Relaxed crystal structures

Hf6OsGa2 (P-62m), relaxed in r2SCAN:
{"group": "P-62m", "cell": {"a": 7.831, "c": 3.342}, "sites": [["Hf", "3f", 0.3962, 0, 0], ["Os", "1a", 0, 0, 0], ["Ga", "2d", "1/3", "2/3", 0.5], ["Hf", "3g", 0.7369, 0, 0.5]]}

Hf6FeGa2 (P-62m), no spin, relaxed in r2SCAN:
{"group": "P-62m", "cell": {"a": 7.731, "c": 3.315}, "sites": [["Hf", "3f", 0.3983, 0, 0], ["Fe", "1a", 0, 0, 0], ["Ga", "2d", "1/3", "2/3", 0.5], ["Hf", "3g", 0.7512, 0, 0.5]]}

Hf3Ta3NiGa2 (P-62m), relaxed in r2SCAN:
{"group": "P-62m", "cell": {"a": 7.294, "c": 3.479}, "sites": [["Hf", "3f", 0.4039, 0, 0], ["Ni", "1a", 0, 0, 0], ["Ga", "2d", "1/3", "2/3", 0.5], ["Ta", "3g", 0.7545, 0, 0.5]]}

Hf3Ta3Ga2B (P-62m), no spin, relaxed in r2SCAN:
{"group": "P-62m", "cell": {"a": 7.091, "c": 3.53}, "sites": [["Hf", "3f", 0.3905, 0, 0], ["B", "1a", 0, 0, 0], ["Ga", "2d", "1/3", "2/3", 0.5], ["Ta", "3g", 0.7651, 0, 0.5]]}

Hf3V3Ga2B (P-62m), relaxed in r2SCAN:
{"group": "P-62m", "cell": {"a": 6.788, "c": 3.518}, "sites": [["Hf", "3f", 0.3807, 0, 0], ["B", "1a", 0, 0, 0], ["Ga", "2d", "1/3", "2/3", 0.5], ["V", "3g", 0.7798, 0, 0.5]]}

Ti3Nb3Ga2B (P-62m), no spin, relaxed in r2SCAN:
{"group": "P-62m", "cell": {"a": 6.993, "c": 3.361}, "sites": [["Ti", "3f", 0.3791, 0, 0], ["B", "1a", 0, 0, 0], ["Ga", "2d", "1/3", "2/3", 0.5], ["Nb", "3g", 0.7591, 0, 0.5]]}

Hf6CuGa2 (P-62m), relaxed in r2SCAN:
{"group": "P-62m", "cell": {"a": 7.701, "c": 3.395}, "sites": [["Hf", "3f", 0.4004, 0, 0], ["Cu", "1a", 0, 0, 0], ["Ga", "2d", "1/3", "2/3", 0.5], ["Hf", "3g", 0.7404, 0, 0.5]]}
